Relaxed structures: W3Y on amorphous ZrO2

The learned potential PET-MAD made the oxide and the electrode by melting and quenching. DFT then relaxed the atoms toward forces of 0.1 eV/Å.

A periodic stack of oxide and electrode (O84W45Y15Zr42), relaxed in r2SCAN:
186
Lattice="10.5 0 0 0 10.5 0 0 0 25.588" pbc="T T T"
O 0.05 8.194 0.038
O 0.89 5.221 0.278
Zr 4.139 10.446 0.31
Zr 8.155 1.838 0.392
Zr 3.855 3.241 0.448
Zr 6.887 8.606 0.619
O 7.508 3.862 0.841
O 6.1 6.725 0.919
O 1.954 2.702 0.993
O 7.374 0.027 1.197
O 9.913 2.863 1.163
O 2.355 10.315 1.31
Zr 0.574 6.76 1.368
O 4.805 1.62 1.545
O 4.051 4.882 1.637
O 5.054 9.065 1.588
O 2.391 7.575 1.713
O 10.498 0.243 1.885
O 9.477 5.764 2.306
Zr 4.378 7.247 2.298
O 8.092 8.213 2.376
Zr 0.948 2.196 2.647
O 8.088 1.809 2.651
Zr 8.511 3.936 2.651
Zr 8.73 10.097 2.789
O 0.111 8.052 3.083
Zr 1.786 9.254 3.06
Zr 6.027 1.291 3.356
O 6.155 3.403 3.523
O 2.663 3.087 3.593
Zr 4.223 4.583 3.637
O 5.343 6.278 3.707
O 3.665 8.705 3.716
O 10.263 3.426 3.78
O 6.958 10.11 3.94
O 1.638 0.682 3.967
O 2.753 5.941 3.972
Zr 8.912 6.925 3.959
O 8.01 5.107 4.3
O 4.402 0.825 4.572
O 9.461 10.102 4.676
O 1.631 8.854 5.178
Zr 3.034 2.142 5.347
O 6.974 1.638 5.405
O 10.382 6.305 5.368
O 4.486 3.613 5.527
Zr 6.834 3.662 5.526
Zr 1.952 6.792 5.587
Zr 3.869 9.467 5.638
O 7.973 7.875 5.718
Zr 0.561 0.212 5.866
O 1.009 2.299 5.916
Zr 0.026 4.078 5.961
Zr 7.744 10.243 5.968
O 4.051 7.374 6.191
O 8.657 3.545 6.409
O 1.977 4.772 6.49
O 5.778 9.53 6.506
O 2.688 0.432 6.553
O 6.257 5.307 6.634
Zr 6.112 7.36 6.713
O 9.349 0.797 6.927
Y 9.553 7.491 7.44
Y 4.215 4.678 7.529
W 3.127 7.644 8.132
Y 8.365 2.229 8.244
W 2.387 10.125 8.388
W 1.555 5.427 8.486
W 7.07 5.061 8.62
W 5.698 9.873 8.644
W 10.283 10.35 8.57
W 5.463 2.254 9.027
W 9.697 5.142 9.295
W 5.749 7.093 9.497
W 0.478 2.837 9.705
W 7.986 9.511 9.718
W 2.992 3.268 10.222
W 3.203 5.952 10.367
W 5.665 4.282 10.521
Y 0.593 8.091 10.512
W 3.69 8.547 10.511
W 4.348 0.662 10.648
W 1.771 0.68 10.719
W 9.684 0.776 10.96
W 6.904 1.246 10.968
W 8.519 3.476 11.057
Y 8.038 6.442 11.443
W 0.672 5.111 11.493
W 6.093 8.954 11.547
W 5.052 6.524 12.316
W 0.825 2.75 12.471
W 8.404 9.621 12.632
W 3.201 4.357 12.695
W 3.576 1.784 12.84
W 2.593 6.969 12.825
W 3.473 9.63 12.799
W 8.66 1.726 13.255
Y 6.191 3.721 13.436
W 6.156 0.343 13.457
W 9.374 4.379 13.48
Y 0.84 0.046 13.678
Y 10.232 7.356 14.161
W 4.883 8.213 14.333
W 1.288 5.038 14.557
Y 7.289 7.3 14.839
W 2.537 2.651 15.025
W 3.904 0.282 15.215
W 2.422 8.15 15.24
W 10.314 2.495 15.283
W 8.898 10.27 15.279
W 7.201 2.062 15.528
Y 4.138 5.439 15.514
W 6.472 10.172 16.073
Y 8.932 4.753 16.568
W 1.722 6.299 16.878
W 4.15 8.912 16.973
Y 1.439 0.337 17.133
W 1.377 3.695 17.081
W 8.874 1.568 17.264
Y 9.77 8.009 17.533
Y 4.821 1.881 17.668
Y 5.985 5.785 18.455
O 8.972 6.033 18.587
O 0.918 7.071 18.76
O 6.917 7.845 18.847
Zr 7.289 9.93 18.838
O 1.419 3.286 19.115
O 5.41 3.503 19.136
O 3.771 9.072 19.076
O 0.883 0.173 19.299
Zr 0.304 5.146 19.309
O 8.497 1.236 19.374
O 3.425 1.67 19.459
Zr 2.891 7.194 19.451
O 5.908 0.692 19.628
Zr 10.448 1.998 19.74
O 9.229 8.808 19.787
Zr 7.269 2.911 19.851
Zr 3.354 3.668 20.036
O 4.484 6.012 19.97
O 7.104 5.107 20.338
Zr 8.222 7.02 20.285
Zr 4.128 0.081 20.522
O 9.517 3.742 20.574
O 1.999 5.362 20.603
Zr 0.314 9.611 20.924
O 1.755 8.182 20.979
O 6.679 7.468 21.471
O 10.142 1.011 21.56
O 2.126 2.974 21.669
O 2.293 10.482 21.818
O 7.559 2.448 21.875
O 4.384 4.084 21.917
Zr 5.495 5.825 21.944
O 9.349 6.398 21.895
O 4.524 9.083 22.04
O 4.585 1.427 22.072
O 7.528 10.084 22.232
O 3.616 6.583 22.532
Zr 8.896 4.287 22.555
Zr 2.234 5.045 22.69
Zr 2.68 8.418 22.799
O 10.273 9.23 22.947
Zr 2.637 1.609 23.022
O 6.854 4.545 23.011
Zr 8.78 0.826 23.06
Zr 6.331 8.734 23.052
Zr 5.777 2.644 23.194
O 0.342 4.452 23.166
O 1.321 6.918 23.45
Zr 9.819 7.334 23.75
O 5.826 6.751 23.777
O 9.169 2.832 24.08
O 1.096 1.413 24.345
O 6.976 1.53 24.338
O 2.602 3.705 24.258
O 8.72 5.665 24.39
O 7.932 8.264 24.481
O 2.598 9.629 24.478
O 4.089 1.597 24.592
O 5.317 3.946 24.802
O 5.536 9.477 24.761
O 9.329 0.38 25.009
Zr 0.546 3.436 25.028
Zr 6.774 5.404 25.055
Zr 0.745 10.193 25.457

A periodic stack of oxide and electrode (O84W45Y15Zr42), relaxed in r2SCAN:
186
Lattice="10.5 0 0 0 10.5 0 0 0 25.3575" pbc="T T T"
Zr 8.017 2.462 0.047
Zr 5.889 6.77 0.065
Zr 3.349 9.011 0.083
Zr 2.033 5.523 0.168
O 4.07 0.396 0.306
O 0.733 1.043 0.481
O 6.108 1.95 0.759
Zr 2.476 2.076 0.832
O 6.634 4.703 0.83
O 8.507 0.66 0.912
O 7.92 7.073 0.939
O 4.106 5.664 1.046
O 2.186 7.552 1.059
O 6.402 9.19 1.158
Zr 8.735 5.194 1.429
O 0.131 5.931 1.496
Zr 5.064 3.781 1.608
O 2.193 3.964 1.74
O 9.409 8.982 1.703
O 8.878 3.128 1.863
Zr 5.631 0.356 2.208
Zr 10.151 0.472 2.185
O 3.981 1.812 2.396
Zr 3.875 7.289 2.502
Zr 0.541 7.708 2.498
O 3.853 9.403 2.474
O 5.896 6.872 2.671
Zr 7.656 8.025 2.85
O 1.17 9.654 2.838
O 1.466 1.677 2.855
O 6.605 2.118 3.288
O 7.956 5.162 3.348
O 7.107 9.851 3.439
O 4.655 4.22 3.62
Zr 1.911 3.551 3.744
O 2.039 6.89 3.664
O 9.497 7.577 3.847
Zr 2.714 0.3 3.857
O 9.398 1.173 3.896
Zr 8.382 3.129 3.944
O 0.042 3.85 4.19
O 4.888 0.325 4.413
Zr 5.963 5.787 4.546
Zr 5.205 2.396 4.803
O 3.066 2.184 4.91
O 7.093 7.566 4.979
O 6.715 3.872 5.232
O 1.439 0.016 5.481
Zr 6.732 9.864 5.466
O 2.232 4.507 5.62
Zr 2.781 6.5 5.553
Zr 9.116 7.262 5.938
Zr 10.015 0.827 5.982
O 9.056 2.743 5.952
O 6.954 1.165 6.177
O 4.727 6.004 6.175
O 0.512 6.534 6.194
O 8.767 9.523 6.156
Y 0.028 4.316 6.505
O 8.543 5.5 6.831
O 5.063 2.54 6.898
O 2.755 8.006 6.907
O 5.603 9.335 6.996
Y 2.978 2.953 7.2
Y 7.291 3.17 7.28
Zr 2.076 9.999 7.559
Y 4.916 7.461 7.875
Y 5.435 0.594 8.353
Y 0.986 7.142 8.423
Y 9.03 9.46 8.499
W 0.437 1.583 8.906
Y 8.319 5.967 9.092
W 1.694 3.846 9.672
W 2.861 0.946 9.954
W 2.951 6.159 10.211
W 4.21 3.119 10.383
W 9.312 3.365 10.38
W 3.814 8.677 10.35
W 1.038 9.666 10.43
W 5.502 5.486 10.585
W 6.753 8.225 10.764
W 6.775 3.168 10.946
W 9.608 8.02 11.207
Y 8.671 0.601 11.282
W 0.203 5.324 11.284
W 5.538 10.453 11.423
W 7.598 5.93 11.979
W 3.206 4.753 12.244
Y 1.069 2.08 12.264
W 1.756 7.349 12.282
W 2.919 9.939 12.393
W 5.001 7.415 12.605
W 4.247 1.85 12.682
W 8.834 3.675 13.041
W 7.543 8.819 13.246
W 9.532 6.697 13.423
W 0.293 9.375 13.395
W 6.92 1.442 13.51
W 5.734 4.019 13.451
W 1.008 4.88 13.766
W 5.152 9.971 14.071
W 9.204 0.641 14.487
W 3.625 6.133 14.505
W 3.051 3.32 14.57
W 7.134 6.004 14.659
W 2.999 8.662 14.732
W 2.523 0.76 14.817
W 0.992 7.243 15.2
W 0.439 2.615 15.345
W 5.186 1.821 15.502
W 8.801 8.178 15.58
W 9.546 5.289 15.668
W 5.69 8.076 15.769
W 5.129 4.513 15.947
Y 7.901 2.967 16.135
W 7.234 10.115 16.148
W 1.489 4.643 16.4
W 4.147 9.946 16.759
Y 0.453 10.055 16.83
W 10.412 6.946 17.479
Y 3.117 6.989 17.547
Y 2.972 2.39 17.607
Y 7.349 6.343 17.799
Zr 6.061 1.369 18.341
O 7.507 10.292 18.334
O 7.691 2.689 18.377
O 2.838 4.686 18.535
O 3.304 8.945 18.675
O 5.055 6.713 18.774
Zr 4.924 4.704 19.017
Zr 5.513 8.746 19.02
O 0.209 10.273 19.146
O 1.393 6.923 19.174
O 4.67 2.611 19.331
O 0.044 3.083 19.589
O 9.498 5.452 19.552
Zr 1.141 4.846 19.676
O 7.507 7.88 19.661
Zr 8.754 9.695 19.841
O 5.381 0.141 19.955
Zr 8.515 3.399 19.986
Zr 1.628 8.857 20.021
O 6.878 5.015 20.081
O 2.545 0.338 20.28
Zr 0.784 1.438 20.626
O 9.095 1.272 20.73
O 9.974 8.162 20.727
O 2.435 2.834 20.769
Zr 4.121 1.397 20.924
Zr 8.52 6.541 20.887
O 6.859 2.488 21.097
O 4.384 5.133 21.176
O 5.15 8.023 21.32
O 7.587 9.835 21.613
O 2.189 7.769 21.739
O 0.996 4.888 21.788
O 0.687 10.148 21.907
O 8.472 4.515 21.958
Zr 6.129 4.26 22.152
Zr 7.827 1.253 22.423
Zr 3.918 6.699 22.358
O 0.651 2.268 22.457
O 4.431 2.895 22.533
O 4.697 0.296 22.643
O 9.28 6.812 22.745
Zr 5.969 9.152 22.75
Zr 2.376 3.538 22.812
Zr 0.395 8.175 22.936
Zr 10.057 4.986 23.369
O 5.775 5.744 23.428
O 6.738 2.776 23.663
O 3.055 5.393 23.703
Zr 0.649 0.664 23.782
O 9.181 1.674 23.851
O 2.549 1.679 24.007
O 4.453 8.042 24.006
O 9.697 9.475 24.019
O 6.842 0.208 24.055
O 7.039 8.055 24.061
Zr 4.966 1.648 24.224
O 0.72 6.559 24.218
O 1.77 9.314 24.213
O 1.115 3.959 24.511
O 8.898 4.353 24.895
O 3.999 3.201 25.312
Zr 8.127 9.291 25.31

A periodic stack of oxide and electrode (O84W45Y15Zr42), relaxed in r2SCAN:
186
Lattice="10.5 0 0 0 10.5 0 0 0 26.0375" pbc="T T T"
O 4.011 2.779 0.069
Zr 2.274 3.824 0.057
Zr 6.579 5.8 0.114
O 4.597 9.203 0.279
Zr 3.372 7.487 0.424
Zr 8.771 8.895 0.416
Zr 9.466 4.106 0.539
O 7.921 2.462 0.62
O 2.138 0.371 0.749
O 0.729 2.701 1.039
O 0.56 5.28 1.044
Zr 5.858 2.406 1.089
O 7.172 7.883 1.134
O 1.557 8.183 1.116
O 4.949 6.571 1.342
O 10.101 10.434 1.277
O 4.749 0.868 1.709
O 5.901 4.347 1.714
O 7.513 10.309 1.677
O 8.129 5.436 1.765
O 9.627 7.897 1.932
O 2.889 4.039 2.057
Zr 5.692 9.578 2.131
Zr 1.4 9.835 2.347
Zr 8.892 1.261 2.455
Zr 0.727 6.631 2.487
O 9.369 3.303 2.703
O 2.849 6.887 2.7
Zr 4.256 5.277 2.843
O 6.958 2.105 3.007
Zr 7.963 7.256 3.062
Zr 1.309 3.059 3.181
O 0.56 1.046 3.34
Zr 7.42 4.086 3.274
O 3.229 9.673 3.333
O 5.996 8.086 3.525
O 1.349 4.996 3.814
O 9.813 6.418 4.013
O 0.946 8.503 3.963
O 5.258 3.932 4.071
O 5.739 0.05 4.211
O 2.909 2.313 4.172
O 8.706 0.713 4.348
O 7.225 5.82 4.325
Zr 2.962 7.746 4.679
O 8.277 8.477 4.724
O 3.938 5.967 4.832
Zr 3.696 0.603 4.862
Zr 6.973 1.486 5.242
O 0.349 3.033 5.298
O 7.676 3.442 5.296
Zr 0.015 0.991 5.492
Zr 10.074 7.908 5.54
Zr 6.277 8.77 5.526
Zr 0.705 5.056 5.723
Zr 4.285 3.93 5.837
O 4.2 8.926 5.754
O 2.069 0.347 6.045
O 1.533 7.031 5.992
O 4.895 1.883 6.111
Zr 7.513 5.231 6.31
O 10.136 9.7 6.54
O 2.427 4.251 6.583
O 9.485 6.077 6.589
O 6.711 7.177 6.667
O 6.788 10.429 6.679
O 5.641 4.75 7.028
Y 8.635 0.276 7.963
Y 1.271 2.913 8.024
Y 1.389 9.982 8.131
Y 5.058 0.527 8.535
Y 5.849 6.482 8.605
Y 9.508 6.081 8.961
Y 2.304 6.972 9.366
W 7.359 9.473 10.294
W 9.698 3.227 10.392
W 7.402 1.693 10.467
W 2.274 1.862 10.603
W 4.742 2.96 10.592
W 4.782 8.588 10.641
W 10.186 0.681 10.67
W 2.177 4.447 10.774
W 7.404 4.433 10.755
W 10.319 8.54 10.909
W 2.386 9.825 11.02
W 7.626 7.058 11.219
W 5.179 5.659 11.383
W 5.408 0.445 11.713
W 0.14 6.039 11.783
W 0.696 3.395 12.622
Y 2.95 7.117 12.6
W 8.287 9.92 12.625
W 8.529 2.031 12.789
W 6.013 3.075 12.802
W 6.045 8.347 12.9
W 3.529 4.369 13.047
W 0.642 0.857 13.126
W 3.372 1.761 13.054
W 8.681 4.632 13.077
W 0.536 8.775 13.36
W 8.876 7.261 13.514
W 3.346 9.812 13.459
W 6.066 5.739 13.875
W 6.037 0.538 14.236
W 0.786 5.771 14.409
W 2.061 3.221 14.959
W 10.043 2.967 15.11
W 7.368 3.206 15.114
W 8.935 0.417 15.165
W 4.736 3.056 15.319
W 4.919 8.201 15.256
W 2.315 8.158 15.44
W 7.525 8.512 15.417
W 3.778 5.651 15.493
W 1.095 0.305 15.589
W 8.774 5.59 15.729
W 3.688 0.555 15.772
W 10.204 7.955 15.97
W 6.28 5.423 16.509
Y 6.314 1.022 17.122
Y 1.299 5.826 17.63
Y 2.502 2.571 17.847
Y 9.096 3.264 17.943
Y 5.72 8.104 18.021
W 8.873 6.656 18.051
Y 2.194 9.27 18.144
Y 9.032 9.818 18.114
O 0.959 3.983 18.944
O 1.986 7.244 19.416
O 8.459 4.999 19.514
Zr 6.328 5.144 19.477
O 0.351 9.822 19.463
O 4.037 8.905 19.554
O 3.53 2.264 19.75
O 4.079 5.226 19.985
O 5.96 7.129 20.094
O 9.359 2.376 20.187
Zr 4.034 0.393 20.292
Zr 0.215 7.787 20.258
Zr 10.25 4.59 20.562
O 6.234 3.468 20.718
Zr 3.869 7.138 20.697
Zr 7.44 1.815 20.769
O 5.92 0.364 20.979
Zr 0.201 0.746 21.001
Zr 6.906 8.961 20.978
Zr 3.186 3.729 21.143
O 8.526 10.459 21.167
O 2.389 0.071 21.416
O 1.218 2.515 21.39
O 10.068 6.435 21.616
O 1.642 4.809 21.971
O 0.264 9.208 21.988
O 2.317 7.509 22.064
O 5.019 8.455 22.126
O 8.127 8.036 22.266
O 7.042 5.517 22.474
O 4.169 2.869 22.565
O 9.5 4.228 22.569
O 4.174 5.479 22.59
O 7.202 2.398 22.886
O 10.086 1.138 22.959
Zr 5.839 4.003 22.985
Zr 2.181 9.32 23.076
Zr 0.499 3.129 23.241
Zr 8.688 6.17 23.199
Zr 9.205 9.565 23.274
Zr 2.551 5.991 23.551
O 7.079 10.057 23.675
O 3.837 10.323 23.92
Zr 5.443 8.918 24.02
O 3.052 7.881 24.438
O 1.186 4.643 24.482
O 0.845 9.807 24.468
Zr 7.688 1.607 24.629
O 1.926 2.08 24.712
O 9.142 7.985 24.651
O 6 7.166 24.794
O 9.704 2.689 24.959
O 6.134 4.132 24.991
O 8.978 0.11 25.163
O 8.526 5.364 25.219
O 5.902 1.196 25.419
Zr 0.425 0.962 25.588
O 3.197 5.624 25.58
Zr 3.771 0.808 25.691
